Relaxed structures from a DFT study of the hcp Ru(0001) / 12.3 N atoms per nm² / hcp Ru(0001) junction

They can include metastable forms and reference structures, such as a clean host or a free molecule. Learned potentials proposed many of the starting structures, and made any amorphous part.

The stack (N7Ru90), relaxed in r2SCAN under constraints:
97
Lattice="8.113 0 0 -4.0565 7.0261 0 0 0 34" pbc="T T F"
Ru 0 1.561 6.5
Ru 2.704 1.561 6.5
Ru 5.409 1.561 6.5
Ru -1.352 3.903 6.5
Ru 1.352 3.903 6.5
Ru 4.057 3.903 6.5
Ru -2.704 6.245 6.5
Ru 0 6.245 6.5
Ru 2.704 6.245 6.5
Ru 0 0 8.631
Ru 2.704 0 8.631
Ru 5.409 0 8.631
Ru -1.352 2.342 8.631
Ru 1.352 2.342 8.631
Ru 4.057 2.342 8.631
Ru -2.704 4.684 8.631
Ru 0 4.684 8.631
Ru 2.704 4.684 8.631
Ru -0.004 1.563 10.737
Ru 2.708 1.563 10.737
Ru 5.408 1.565 10.734
Ru -1.356 3.901 10.734
Ru 4.059 3.901 10.734
Ru -2.705 6.24 10.738
Ru 1.352 3.902 10.774
Ru -0.001 6.245 10.774
Ru 2.705 6.245 10.774
Ru 0.021 0.011 12.895
Ru 2.683 0.011 12.895
Ru 5.408 0.009 12.894
Ru -1.338 2.333 12.895
Ru 1.352 2.316 12.894
Ru 4.041 2.333 12.895
Ru -2.705 4.701 12.895
Ru -0.009 4.678 12.894
Ru 2.712 4.678 12.894
Ru 5.408 1.593 14.97
Ru -1.382 3.886 14.97
Ru 4.085 3.886 14.97
Ru 1.352 3.986 15.005
Ru 0.073 6.201 15.006
Ru 2.63 6.201 15.007
Ru -0.05 1.588 15.094
Ru 2.753 1.588 15.094
Ru -2.705 6.188 15.096
N 1.352 2.416 16.203
N -1.286 6.988 16.204
N 3.99 6.988 16.204
N 1.35 5.463 16.574
N 5.408 1.481 16.945
N -1.287 3.936 16.944
N 3.99 3.936 16.944
Ru -1.304 2.31 18.053
Ru 4.007 2.31 18.053
Ru -2.705 4.736 18.052
Ru 0.073 4.723 18.142
Ru 2.63 4.723 18.141
Ru 1.352 6.938 18.143
Ru 0.028 0.012 18.178
Ru 2.675 0.012 18.178
Ru 1.352 2.306 18.178
Ru -0.016 1.565 20.253
Ru 2.719 1.565 20.253
Ru 5.408 1.582 20.254
Ru -1.374 3.887 20.253
Ru 1.352 3.889 20.254
Ru 4.077 3.887 20.253
Ru -2.705 6.224 20.253
Ru -0.009 6.246 20.254
Ru 2.712 6.246 20.254
Ru -1.349 2.335 22.411
Ru 1.352 2.333 22.414
Ru 4.052 2.335 22.411
Ru -2.705 4.684 22.41
Ru -0.001 4.679 22.374
Ru 2.704 4.679 22.374
Ru -4.054 7.024 22.414
Ru -1.356 7.024 22.414
Ru 1.352 7.022 22.374
Ru -0.001 1.556 24.517
Ru 2.704 1.556 24.517
Ru 5.408 1.556 24.517
Ru -1.353 3.898 24.517
Ru 1.352 3.898 24.517
Ru 4.056 3.898 24.517
Ru -2.705 6.24 24.517
Ru -0.001 6.24 24.517
Ru 2.704 6.24 24.517
Ru 1.352 2.337 26.648
Ru 4.056 2.337 26.648
Ru 6.76 2.337 26.648
Ru -0.001 4.679 26.648
Ru 2.704 4.679 26.648
Ru 5.408 4.679 26.648
Ru -1.353 7.021 26.648
Ru 1.352 7.021 26.648
Ru 4.056 7.021 26.648

The stack (N7Ru90), relaxed in r2SCAN under constraints:
97
Lattice="8.113 0 0 -4.0565 7.0261 0 0 0 34" pbc="T T F"
Ru 0 1.561 6.5
Ru 2.704 1.561 6.5
Ru 5.409 1.561 6.5
Ru -1.352 3.903 6.5
Ru 1.352 3.903 6.5
Ru 4.057 3.903 6.5
Ru -2.704 6.245 6.5
Ru 0 6.245 6.5
Ru 2.704 6.245 6.5
Ru 0 0 8.631
Ru 2.704 0 8.631
Ru 5.409 0 8.631
Ru -1.352 2.342 8.631
Ru 1.352 2.342 8.631
Ru 4.057 2.342 8.631
Ru -2.704 4.684 8.631
Ru 0 4.684 8.631
Ru 2.704 4.684 8.631
Ru 0.003 1.558 10.742
Ru 5.406 1.558 10.742
Ru -1.352 3.905 10.742
Ru 2.705 1.558 10.768
Ru 1.35 3.901 10.768
Ru 4.059 3.901 10.768
Ru -2.703 6.244 10.768
Ru -0.001 6.244 10.768
Ru 2.705 6.247 10.768
Ru -1.352 2.341 12.854
Ru 1.367 2.33 12.905
Ru 4.043 2.33 12.905
Ru -2.701 4.701 12.906
Ru -0.002 4.701 12.906
Ru 2.705 4.684 12.853
Ru -4.039 7.019 12.907
Ru -1.352 7.025 12.918
Ru 1.336 7.019 12.907
Ru -0.029 1.577 14.942
Ru 5.439 1.578 14.942
Ru -1.351 3.869 14.942
Ru 1.356 3.903 14.955
Ru 4.054 3.903 14.955
Ru 2.705 6.24 14.957
Ru 2.705 1.634 15.085
Ru -2.768 6.207 15.087
Ru 0.065 6.207 15.087
N 2.705 0 16.145
N 0.034 1.542 16.904
N 5.377 1.541 16.905
N -1.351 3.939 16.904
N 1.351 3.899 16.925
N 4.06 3.899 16.925
N 2.705 6.247 16.926
Ru -1.351 2.34 18.124
Ru 1.376 2.318 18.105
Ru 4.034 2.318 18.106
Ru -2.695 4.714 18.104
Ru -0.007 4.714 18.104
Ru 2.705 4.682 18.148
Ru -4.023 7.016 18.103
Ru 1.321 7.016 18.104
Ru -1.351 7.024 18.157
Ru 0.005 1.557 20.31
Ru 2.705 1.552 20.289
Ru 5.405 1.557 20.31
Ru -1.351 3.906 20.309
Ru 1.342 3.895 20.299
Ru 4.069 3.895 20.299
Ru -2.698 6.246 20.289
Ru -0.004 6.246 20.289
Ru 2.705 6.257 20.298
Ru 1.358 2.337 22.441
Ru 4.053 2.337 22.441
Ru -2.703 4.686 22.441
Ru 0 4.686 22.441
Ru 2.705 4.682 22.404
Ru -4.052 7.021 22.441
Ru 1.349 7.021 22.441
Ru 6.762 2.339 22.468
Ru -1.351 7.023 22.465
Ru 0.001 1.558 24.554
Ru 2.705 1.558 24.554
Ru 5.409 1.558 24.554
Ru -1.352 3.9 24.554
Ru 1.353 3.9 24.554
Ru 4.057 3.9 24.554
Ru -2.704 6.242 24.554
Ru 0.001 6.242 24.554
Ru 2.705 6.242 24.554
Ru 1.353 2.339 26.685
Ru 4.057 2.339 26.685
Ru 6.761 2.339 26.685
Ru 0.001 4.681 26.685
Ru 2.705 4.681 26.685
Ru 5.409 4.681 26.685
Ru -1.352 7.023 26.685
Ru 1.353 7.023 26.685
Ru 4.057 7.023 26.685

The stack (N7Ru90), relaxed in r2SCAN under constraints:
97
Lattice="8.113 0 0 -4.0565 7.0261 0 0 0 34" pbc="T T F"
Ru 0 1.561 6.5
Ru 2.704 1.561 6.5
Ru 5.409 1.561 6.5
Ru -1.352 3.903 6.5
Ru 1.352 3.903 6.5
Ru 4.057 3.903 6.5
Ru -2.704 6.245 6.5
Ru 0 6.245 6.5
Ru 2.704 6.245 6.5
Ru 0 0 8.631
Ru 2.704 0 8.631
Ru 5.409 0 8.631
Ru -1.352 2.342 8.631
Ru 1.352 2.342 8.631
Ru 4.057 2.342 8.631
Ru -2.704 4.684 8.631
Ru 0 4.684 8.631
Ru 2.704 4.684 8.631
Ru 0.005 1.556 10.752
Ru 2.704 1.554 10.763
Ru 5.404 1.556 10.752
Ru -1.352 3.907 10.751
Ru 1.348 3.899 10.769
Ru 4.06 3.899 10.769
Ru -2.7 6.246 10.763
Ru -0.004 6.246 10.763
Ru 2.704 6.249 10.769
Ru -1.352 2.342 12.856
Ru 1.37 2.326 12.91
Ru 4.038 2.326 12.91
Ru -2.701 4.708 12.911
Ru -0.003 4.708 12.911
Ru 2.704 4.683 12.855
Ru -4.033 7.016 12.912
Ru -1.352 7.024 12.949
Ru 1.329 7.016 12.911
Ru -0.031 1.575 14.939
Ru 5.439 1.576 14.938
Ru -1.353 3.868 14.938
Ru 1.342 3.894 14.934
Ru 4.066 3.894 14.934
Ru 2.704 6.252 14.936
Ru 2.704 1.618 15.092
Ru -2.752 6.215 15.098
Ru 0.048 6.215 15.097
N 2.706 0.008 16.306
N 0.032 1.532 16.903
N 5.372 1.532 16.902
N -1.354 3.933 16.904
N 1.353 3.892 16.888
N 4.052 3.892 16.888
N 2.702 6.234 16.888
Ru 1.411 0.734 18.046
Ru 3.993 0.734 18.045
Ru 6.759 0.764 18.113
Ru 0.004 3.115 18.114
Ru 2.702 3.094 18.064
Ru 5.4 3.115 18.114
Ru -1.354 5.52 18.051
Ru 1.333 5.464 18.059
Ru 4.071 5.464 18.059
Ru 2.703 1.547 20.228
Ru -2.704 6.237 20.228
Ru -0.004 6.237 20.228
Ru 0.011 1.543 20.271
Ru 5.394 1.543 20.272
Ru -1.354 3.91 20.27
Ru 1.358 3.898 20.266
Ru 4.047 3.898 20.266
Ru 2.702 6.226 20.265
Ru 1.355 0.768 22.396
Ru 4.05 0.768 22.396
Ru 6.759 0.77 22.39
Ru -0.001 3.114 22.39
Ru 2.702 3.111 22.421
Ru 5.406 3.114 22.39
Ru -1.354 5.46 22.397
Ru 1.349 5.456 22.421
Ru 4.056 5.456 22.421
Ru -0.002 1.552 24.511
Ru 2.703 1.552 24.511
Ru 5.407 1.552 24.511
Ru -1.354 3.894 24.511
Ru 1.35 3.894 24.511
Ru 4.055 3.894 24.511
Ru -2.706 6.236 24.511
Ru -0.002 6.236 24.511
Ru 2.703 6.236 24.511
Ru 1.35 0.772 26.642
Ru 4.055 0.772 26.642
Ru 6.759 0.772 26.642
Ru -0.002 3.114 26.642
Ru 2.703 3.114 26.642
Ru 5.407 3.114 26.642
Ru -1.354 5.456 26.642
Ru 1.35 5.456 26.642
Ru 4.055 5.456 26.642

The stack (N7Ru90), relaxed in r2SCAN under constraints:
97
Lattice="8.113 0 0 -4.0565 7.0261 0 0 0 34" pbc="T T F"
Ru 0 1.561 6.5
Ru 2.704 1.561 6.5
Ru 5.409 1.561 6.5
Ru -1.352 3.903 6.5
Ru 1.352 3.903 6.5
Ru 4.057 3.903 6.5
Ru -2.704 6.245 6.5
Ru 0 6.245 6.5
Ru 2.704 6.245 6.5
Ru 0 0 8.631
Ru 2.704 0 8.631
Ru 5.409 0 8.631
Ru -1.352 2.342 8.631
Ru 1.352 2.342 8.631
Ru 4.057 2.342 8.631
Ru -2.704 4.684 8.631
Ru 0 4.684 8.631
Ru 2.704 4.684 8.631
Ru -0.002 1.561 10.743
Ru 2.707 1.561 10.743
Ru 5.409 1.565 10.748
Ru -1.354 3.906 10.739
Ru 1.353 3.907 10.744
Ru 4.059 3.906 10.739
Ru -2.704 6.243 10.739
Ru -0.002 6.245 10.748
Ru 2.707 6.245 10.748
Ru 0 0.002 12.871
Ru 2.706 0.002 12.871
Ru 5.409 0 12.919
Ru -1.35 2.34 12.871
Ru 1.353 2.342 12.892
Ru 4.056 2.34 12.871
Ru -2.704 4.684 12.92
Ru 0.003 4.685 12.871
Ru 2.703 4.685 12.871
Ru 5.41 1.535 15.04
Ru -0.006 1.558 15.041
Ru 2.713 1.558 15.041
Ru -1.391 3.927 15.045
Ru 1.353 3.913 15.04
Ru 4.098 3.927 15.045
Ru -2.703 6.201 15.044
Ru 0.025 6.26 15.04
Ru 2.682 6.26 15.04
N 1.354 2.342 16.425
N 4.108 2.359 16.425
N 6.713 2.359 16.424
N -0.038 4.719 16.424
N 2.745 4.719 16.425
N -1.34 6.975 16.425
N 4.048 6.975 16.425
Ru 5.411 1.534 17.809
Ru -0.005 1.557 17.809
Ru 2.714 1.557 17.809
Ru -1.39 3.927 17.804
Ru 1.354 3.912 17.809
Ru 4.099 3.927 17.804
Ru -2.702 6.2 17.805
Ru 0.025 6.259 17.809
Ru 2.683 6.259 17.809
Ru -2.702 4.683 19.93
Ru 1.355 7.025 19.93
Ru 0.001 0.001 19.978
Ru 2.708 0.001 19.978
Ru -1.348 2.339 19.978
Ru 1.355 2.341 19.958
Ru 4.058 2.339 19.978
Ru 0.005 4.684 19.978
Ru 2.705 4.684 19.978
Ru 0 1.56 22.106
Ru 2.71 1.56 22.106
Ru 5.411 1.563 22.101
Ru -1.352 3.904 22.11
Ru 1.355 3.906 22.106
Ru 4.062 3.904 22.11
Ru -2.702 6.242 22.11
Ru 0.001 6.244 22.101
Ru 2.709 6.244 22.101
Ru -1.349 2.34 24.218
Ru 1.355 2.34 24.218
Ru 4.06 2.34 24.218
Ru -2.701 4.682 24.218
Ru 0.003 4.682 24.218
Ru 2.707 4.682 24.218
Ru -4.053 7.024 24.218
Ru -1.349 7.024 24.218
Ru 1.355 7.024 24.218
Ru 0.003 1.56 26.349
Ru 2.707 1.56 26.349
Ru 5.412 1.56 26.349
Ru -1.349 3.902 26.349
Ru 1.355 3.902 26.349
Ru 4.06 3.902 26.349
Ru -2.701 6.244 26.349
Ru 0.003 6.244 26.349
Ru 2.707 6.244 26.349

The stack (N7Ru90), relaxed in r2SCAN under constraints:
97
Lattice="8.113 0 0 -4.0565 7.0261 0 0 0 34" pbc="T T F"
Ru 0 1.561 6.5
Ru 2.704 1.561 6.5
Ru 5.409 1.561 6.5
Ru -1.352 3.903 6.5
Ru 1.352 3.903 6.5
Ru 4.057 3.903 6.5
Ru -2.704 6.245 6.5
Ru 0 6.245 6.5
Ru 2.704 6.245 6.5
Ru 0 0 8.631
Ru 2.704 0 8.631
Ru 5.409 0 8.631
Ru -1.352 2.342 8.631
Ru 1.352 2.342 8.631
Ru 4.057 2.342 8.631
Ru -2.704 4.684 8.631
Ru 0 4.684 8.631
Ru 2.704 4.684 8.631
Ru -1.352 3.897 10.748
Ru -2.708 6.247 10.748
Ru 0.004 6.247 10.748
Ru 0.003 1.562 10.759
Ru 2.705 1.568 10.779
Ru 5.406 1.562 10.759
Ru 1.36 3.899 10.778
Ru 4.05 3.899 10.778
Ru 2.705 6.241 10.76
Ru 2.705 0.002 12.867
Ru -1.351 2.347 12.876
Ru 1.367 2.35 12.942
Ru 4.043 2.351 12.942
Ru -2.704 4.685 12.866
Ru 0.001 4.685 12.866
Ru 2.705 4.667 12.941
Ru -4.053 7.025 12.875
Ru 1.35 7.025 12.875
Ru -0.026 1.545 14.949
Ru 5.436 1.546 14.948
Ru -1.351 3.915 14.94
Ru -2.692 6.239 14.94
Ru -0.011 6.239 14.94
Ru 2.705 6.272 14.947
Ru 2.705 1.537 15.129
Ru 1.334 3.914 15.125
Ru 4.077 3.915 15.125
N 2.706 3.123 16.266
N 0.032 1.575 16.902
N 5.381 1.576 16.901
N -1.35 3.895 16.903
N -2.706 6.246 16.903
N 0.007 6.246 16.903
N 2.707 6.207 16.901
Ru 1.384 0.799 18.089
Ru 4.029 0.799 18.089
Ru 6.763 0.778 18.121
Ru 0.036 3.136 18.088
Ru 5.378 3.136 18.088
Ru 1.357 5.427 18.089
Ru 4.056 5.427 18.089
Ru -1.35 5.463 18.124
Ru 2.707 3.122 18.219
Ru 0.004 1.56 20.306
Ru 2.707 1.555 20.294
Ru 5.409 1.56 20.306
Ru -1.35 3.888 20.291
Ru 1.35 3.904 20.293
Ru 4.063 3.904 20.293
Ru -2.712 6.249 20.292
Ru 0.013 6.249 20.292
Ru 2.707 6.241 20.307
Ru 1.358 0.781 22.439
Ru 4.056 0.781 22.439
Ru 0.005 3.122 22.439
Ru 5.408 3.122 22.439
Ru -1.35 5.463 22.4
Ru 1.355 5.46 22.439
Ru 4.059 5.46 22.439
Ru 6.763 0.779 22.463
Ru 2.707 3.121 22.462
Ru 0.002 1.56 24.55
Ru 2.707 1.56 24.55
Ru 5.411 1.56 24.55
Ru -1.35 3.902 24.55
Ru 1.355 3.902 24.55
Ru 4.059 3.902 24.55
Ru -2.702 6.244 24.55
Ru 0.002 6.244 24.55
Ru 2.707 6.244 24.55
Ru 1.355 0.779 26.681
Ru 4.059 0.779 26.681
Ru 6.763 0.779 26.681
Ru 0.002 3.121 26.681
Ru 2.707 3.121 26.681
Ru 5.411 3.121 26.681
Ru -1.35 5.463 26.681
Ru 1.355 5.463 26.681
Ru 4.059 5.463 26.681

The stack (N7Ru90), relaxed in r2SCAN under constraints:
97
Lattice="8.113 0 0 -4.0565 7.0261 0 0 0 34" pbc="T T F"
Ru 0 1.561 6.5
Ru 2.704 1.561 6.5
Ru 5.409 1.561 6.5
Ru -1.352 3.903 6.5
Ru 1.352 3.903 6.5
Ru 4.057 3.903 6.5
Ru -2.704 6.245 6.5
Ru 0 6.245 6.5
Ru 2.704 6.245 6.5
Ru 0 0 8.631
Ru 2.704 0 8.631
Ru 5.409 0 8.631
Ru -1.352 2.342 8.631
Ru 1.352 2.342 8.631
Ru 4.057 2.342 8.631
Ru -2.704 4.684 8.631
Ru 0 4.684 8.631
Ru 2.704 4.684 8.631
Ru -0.008 1.555 10.732
Ru 2.712 1.555 10.732
Ru -1.36 3.905 10.742
Ru 1.352 3.91 10.732
Ru 4.064 3.905 10.742
Ru -2.704 6.235 10.743
Ru 5.408 1.563 10.783
Ru -0.003 6.242 10.783
Ru 2.707 6.242 10.782
Ru 1.352 2.338 12.779
Ru 0.004 0.01 12.894
Ru 2.699 0.011 12.895
Ru -1.338 2.335 12.893
Ru 4.041 2.335 12.893
Ru 0.008 4.668 12.894
Ru 2.695 4.668 12.894
Ru 5.408 4.681 12.873
Ru 1.352 7.022 12.925
Ru -0.005 1.554 15.028
Ru 2.709 1.554 15.029
Ru -1.374 3.909 14.968
Ru 1.352 3.901 15.024
Ru 4.078 3.91 14.969
Ru -2.705 6.217 14.969
Ru 5.409 1.607 15.144
Ru -0.051 6.208 15.152
Ru 2.754 6.209 15.151
N 4.015 0.8 16.304
N 6.805 0.8 16.304
N 1.353 5.405 16.305
N 1.353 2.337 16.493
N -1.287 3.862 16.948
N 4.001 3.861 16.948
N -2.7 6.307 16.949
Ru 1.357 0.858 18.135
Ru 0.08 3.073 18.133
Ru 2.635 3.072 18.133
Ru 5.414 3.057 18.063
Ru -1.295 5.487 18.061
Ru 4.01 5.487 18.062
Ru 4.093 0.758 18.239
Ru 6.736 0.758 18.239
Ru 1.359 5.492 18.239
Ru 0.009 1.557 20.275
Ru 2.708 1.557 20.274
Ru 5.415 1.58 20.292
Ru -1.363 3.908 20.267
Ru 1.358 3.894 20.275
Ru 4.08 3.908 20.267
Ru -2.698 6.218 20.267
Ru -0.015 6.229 20.292
Ru 2.732 6.228 20.292
Ru 1.358 0.775 22.398
Ru 4.064 0.776 22.438
Ru 6.766 0.776 22.438
Ru 0.005 3.119 22.398
Ru 2.712 3.119 22.398
Ru 5.415 3.118 22.433
Ru -1.345 5.461 22.434
Ru 1.359 5.463 22.437
Ru 4.062 5.461 22.434
Ru 0.006 1.559 24.54
Ru 2.71 1.559 24.54
Ru 5.415 1.559 24.54
Ru -1.346 3.901 24.54
Ru 1.358 3.901 24.54
Ru 4.062 3.901 24.54
Ru -2.698 6.243 24.54
Ru 0.006 6.243 24.54
Ru 2.71 6.243 24.54
Ru 1.358 0.778 26.671
Ru 4.062 0.778 26.671
Ru 6.767 0.778 26.671
Ru 0.006 3.12 26.671
Ru 2.71 3.12 26.671
Ru 5.415 3.12 26.671
Ru -1.346 5.462 26.671
Ru 1.358 5.462 26.671
Ru 4.062 5.462 26.671

The stack (N7Ru90), relaxed in r2SCAN under constraints:
97
Lattice="8.113 0 0 -4.0565 7.0261 0 0 0 34" pbc="T T F"
Ru 0 1.561 6.5
Ru 2.704 1.561 6.5
Ru 5.409 1.561 6.5
Ru -1.352 3.903 6.5
Ru 1.352 3.903 6.5
Ru 4.057 3.903 6.5
Ru -2.704 6.245 6.5
Ru 0 6.245 6.5
Ru 2.704 6.245 6.5
Ru 0 0 8.631
Ru 2.704 0 8.631
Ru 5.409 0 8.631
Ru -1.352 2.342 8.631
Ru 1.352 2.342 8.631
Ru 4.057 2.342 8.631
Ru -2.704 4.684 8.631
Ru 0 4.684 8.631
Ru 2.704 4.684 8.631
Ru 0 1.559 10.762
Ru 2.708 1.557 10.769
Ru 5.405 1.557 10.769
Ru -1.352 3.906 10.769
Ru 1.352 3.906 10.769
Ru 4.057 3.901 10.76
Ru -2.7 6.242 10.77
Ru 0 6.243 10.763
Ru 2.701 6.242 10.77
Ru 0 0 12.888
Ru -1.352 2.342 12.888
Ru 1.352 2.342 12.888
Ru 4.057 2.362 12.904
Ru 0 4.702 12.923
Ru 2.723 4.672 12.903
Ru 5.39 4.672 12.903
Ru -1.336 7.016 12.923
Ru 1.336 7.016 12.923
Ru 0 1.559 14.946
Ru 2.701 1.561 14.959
Ru 5.412 1.561 14.959
Ru -1.353 3.898 14.959
Ru 1.353 3.898 14.959
Ru 4.057 3.899 15.021
Ru -2.707 6.244 14.96
Ru 0 6.241 15.023
Ru 2.707 6.244 14.96
N 0 1.553 16.926
N 2.723 1.555 16.921
N 5.39 1.555 16.921
N -1.363 3.909 16.92
N 1.363 3.909 16.92
N -2.698 6.22 16.921
N 2.698 6.22 16.921
Ru 4.056 0.758 18.124
Ru 2.727 3.128 18.112
Ru 5.386 3.128 18.112
Ru 4.056 5.43 18.112
Ru -1.338 5.465 18.122
Ru 1.338 5.465 18.122
Ru 1.358 0.769 18.151
Ru 6.755 0.769 18.151
Ru 0 3.122 18.151
Ru 0 1.554 20.332
Ru 2.715 1.56 20.339
Ru 5.398 1.56 20.339
Ru -1.363 3.902 20.338
Ru 1.363 3.902 20.338
Ru 4.056 3.896 20.291
Ru -2.705 6.225 20.339
Ru 0 6.238 20.293
Ru 2.705 6.225 20.339
Ru 1.353 0.773 22.464
Ru 4.056 0.772 22.463
Ru 6.759 0.773 22.464
Ru 0 3.117 22.463
Ru 2.708 3.117 22.488
Ru 5.405 3.117 22.488
Ru -1.351 5.459 22.463
Ru 1.35 5.459 22.463
Ru 4.056 5.452 22.487
Ru 0 1.554 24.581
Ru 2.704 1.554 24.581
Ru 5.409 1.554 24.581
Ru -1.352 3.896 24.581
Ru 1.352 3.896 24.581
Ru 4.056 3.896 24.581
Ru -2.704 6.239 24.581
Ru 0 6.239 24.581
Ru 2.704 6.239 24.581
Ru 1.352 0.774 26.712
Ru 4.056 0.774 26.712
Ru 6.761 0.774 26.712
Ru 0 3.116 26.712
Ru 2.704 3.116 26.712
Ru 5.409 3.116 26.712
Ru -1.352 5.458 26.712
Ru 1.352 5.458 26.712
Ru 4.056 5.458 26.712

The stack (N7Ru90), relaxed in r2SCAN under constraints:
97
Lattice="8.113 0 0 -4.0565 7.0261 0 0 0 34" pbc="T T F"
Ru 0 1.561 6.5
Ru 2.704 1.561 6.5
Ru 5.409 1.561 6.5
Ru -1.352 3.903 6.5
Ru 1.352 3.903 6.5
Ru 4.057 3.903 6.5
Ru -2.704 6.245 6.5
Ru 0 6.245 6.5
Ru 2.704 6.245 6.5
Ru 0 0 8.631
Ru 2.704 0 8.631
Ru 5.409 0 8.631
Ru -1.352 2.342 8.631
Ru 1.352 2.342 8.631
Ru 4.057 2.342 8.631
Ru -2.704 4.684 8.631
Ru 0 4.684 8.631
Ru 2.704 4.684 8.631
Ru 2.705 1.554 10.745
Ru -1.352 3.908 10.735
Ru 1.346 3.908 10.744
Ru 4.064 3.908 10.744
Ru -2.7 6.243 10.735
Ru -0.004 6.243 10.735
Ru -0.003 1.56 10.755
Ru 5.412 1.56 10.755
Ru 2.705 6.249 10.756
Ru 2.705 0.01 12.885
Ru 1.367 2.349 12.866
Ru 4.043 2.349 12.866
Ru -1.351 2.353 12.9
Ru 0.01 4.678 12.884
Ru 2.705 4.668 12.866
Ru 5.4 4.678 12.885
Ru -4.046 7.02 12.899
Ru 1.344 7.02 12.899
Ru -0.046 1.534 15.015
Ru 5.458 1.534 15.015
Ru 2.706 6.3 15.016
Ru 2.706 1.55 15.052
Ru -1.351 3.891 15.054
Ru 1.344 3.908 15.052
Ru 4.068 3.908 15.053
Ru -2.714 6.252 15.055
Ru 0.013 6.252 15.055
N 6.763 0.78 16.441
N 1.289 2.304 16.442
N 4.124 2.304 16.439
N -2.684 4.694 16.442
N -0.016 4.694 16.439
N 2.706 4.759 16.442
N -1.35 7.005 16.442
Ru 2.707 1.549 17.83
Ru -1.35 3.89 17.827
Ru 1.345 3.908 17.829
Ru 4.069 3.908 17.83
Ru -2.713 6.251 17.827
Ru 0.014 6.251 17.827
Ru -0.045 1.533 17.867
Ru 5.459 1.534 17.867
Ru 2.707 6.3 17.866
Ru 2.708 0.009 19.997
Ru 1.369 2.348 20.016
Ru 4.045 2.348 20.016
Ru -1.349 2.352 19.982
Ru 0.013 4.677 19.997
Ru 2.707 4.667 20.016
Ru 5.402 4.677 19.998
Ru -4.044 7.019 19.983
Ru 1.346 7.019 19.983
Ru 0.001 1.559 22.126
Ru 2.708 1.553 22.137
Ru 5.415 1.559 22.126
Ru -1.348 3.907 22.147
Ru 1.349 3.906 22.137
Ru 4.067 3.906 22.137
Ru -2.697 6.242 22.147
Ru 0 6.242 22.147
Ru 2.708 6.248 22.126
Ru -1.348 2.34 24.251
Ru 1.356 2.34 24.251
Ru 4.061 2.34 24.251
Ru -2.7 4.682 24.251
Ru 0.004 4.682 24.251
Ru 2.709 4.682 24.251
Ru -4.052 7.024 24.251
Ru -1.348 7.024 24.251
Ru 1.356 7.024 24.251
Ru 0.004 1.559 26.382
Ru 2.709 1.559 26.382
Ru 5.413 1.559 26.382
Ru -1.348 3.901 26.382
Ru 1.356 3.901 26.382
Ru 4.061 3.901 26.382
Ru -2.7 6.243 26.382
Ru 0.004 6.243 26.382
Ru 2.709 6.243 26.382

The stack (N7Ru90), relaxed in r2SCAN under constraints:
97
Lattice="8.113 0 0 -4.0565 7.0261 0 0 0 34" pbc="T T F"
Ru 0 1.561 6.5
Ru 2.704 1.561 6.5
Ru 5.409 1.561 6.5
Ru -1.352 3.903 6.5
Ru 1.352 3.903 6.5
Ru 4.057 3.903 6.5
Ru -2.704 6.245 6.5
Ru 0 6.245 6.5
Ru 2.704 6.245 6.5
Ru 0 0 8.631
Ru 2.704 0 8.631
Ru 5.409 0 8.631
Ru -1.352 2.342 8.631
Ru 1.352 2.342 8.631
Ru 4.057 2.342 8.631
Ru -2.704 4.684 8.631
Ru 0 4.684 8.631
Ru 2.704 4.684 8.631
Ru 0.003 1.563 10.764
Ru 2.704 1.566 10.771
Ru 5.406 1.563 10.764
Ru -1.352 3.907 10.769
Ru 1.356 3.903 10.768
Ru 4.053 3.903 10.768
Ru -2.705 6.241 10.766
Ru 0.001 6.241 10.766
Ru 2.704 6.236 10.767
Ru 2.704 0.004 12.898
Ru 5.411 0.001 12.886
Ru 8.111 0.001 12.886
Ru -1.352 2.341 12.876
Ru 1.351 2.364 12.91
Ru 4.058 2.364 12.91
Ru 0.014 4.675 12.915
Ru 5.395 4.675 12.915
Ru 2.704 4.663 12.951
Ru 0 1.555 14.948
Ru 5.409 1.555 14.948
Ru -2.7 6.245 14.949
Ru -0.004 6.245 14.949
Ru 2.705 1.566 14.967
Ru -1.352 3.901 14.958
Ru 1.358 3.895 15.047
Ru 4.051 3.895 15.047
Ru 2.704 6.248 14.954
N 0.009 1.556 16.918
N 2.705 1.597 16.934
N 5.401 1.556 16.918
N -1.351 3.878 16.918
N -2.71 6.216 16.913
N 0.007 6.216 16.913
N 2.705 6.204 16.909
Ru 1.35 0.768 18.146
Ru 4.06 0.768 18.146
Ru 6.762 0.755 18.144
Ru 0.023 3.114 18.105
Ru 5.387 3.114 18.105
Ru 2.705 3.153 18.092
Ru -1.352 5.441 18.145
Ru 1.357 5.392 18.082
Ru 4.052 5.392 18.082
Ru 0.001 1.542 20.324
Ru 2.705 1.547 20.331
Ru 5.409 1.542 20.324
Ru -1.351 3.864 20.323
Ru 1.363 3.866 20.28
Ru 4.047 3.866 20.28
Ru -2.721 6.205 20.319
Ru 0.018 6.205 20.319
Ru 2.705 6.194 20.332
Ru -1.351 5.432 22.433
Ru 6.762 0.748 22.475
Ru 1.354 0.751 22.453
Ru 4.057 0.751 22.453
Ru 0.003 3.093 22.474
Ru 2.705 3.093 22.477
Ru 5.407 3.093 22.474
Ru 1.353 5.426 22.452
Ru 4.057 5.426 22.452
Ru 0.001 1.531 24.569
Ru 2.705 1.531 24.569
Ru 5.409 1.531 24.569
Ru -1.351 3.873 24.569
Ru 1.353 3.873 24.569
Ru 4.057 3.873 24.569
Ru -2.704 6.215 24.569
Ru 0.001 6.215 24.569
Ru 2.705 6.215 24.569
Ru 1.353 0.75 26.7
Ru 4.057 0.75 26.7
Ru 6.762 0.75 26.7
Ru 0.001 3.092 26.7
Ru 2.705 3.092 26.7
Ru 5.409 3.092 26.7
Ru -1.351 5.434 26.7
Ru 1.353 5.434 26.7
Ru 4.057 5.434 26.7
